Relaxed crystal structures

Cu2ZnIn2S5 (I-42d), relaxed in r2SCAN+rVV10:
{"group": "I-42d", "cell": {"a": 5.469, "c": 55.12}, "sites": [["Zn", "4a", 0, 0, 0], ["Zn", "4b", 0, 0, 0.5], ["Cu", "8c", 0, 0, 0.2009], ["Cu", "8c", 0, 0, 0.4004], ["In", "8c", 0, 0, 0.0997], ["In", "8c", 0, 0, 0.2991], ["S", "16e", 0.2357, 0.264, 0.0238], ["S", "16e", 0.7502, 0.2791, 0.0744], ["S", "8d", 0.2797, 0.25, 0.125]]}

CuIn2Ga2Sb2PTe2 (I-4m2), relaxed in r2SCAN+rVV10:
{"group": "I-4m2", "cell": {"a": 4.292, "c": 30.757}, "sites": [["Cu", "2a", 0, 0, 0], ["In", "4e", 0, 0, 0.6035], ["Ga", "4e", 0, 0, 0.2098], ["Te", "4f", 0, 0.5, 0.5452], ["Sb", "4f", 0, 0.5, 0.1604], ["P", "2d", 0, 0.5, 0.75]]}
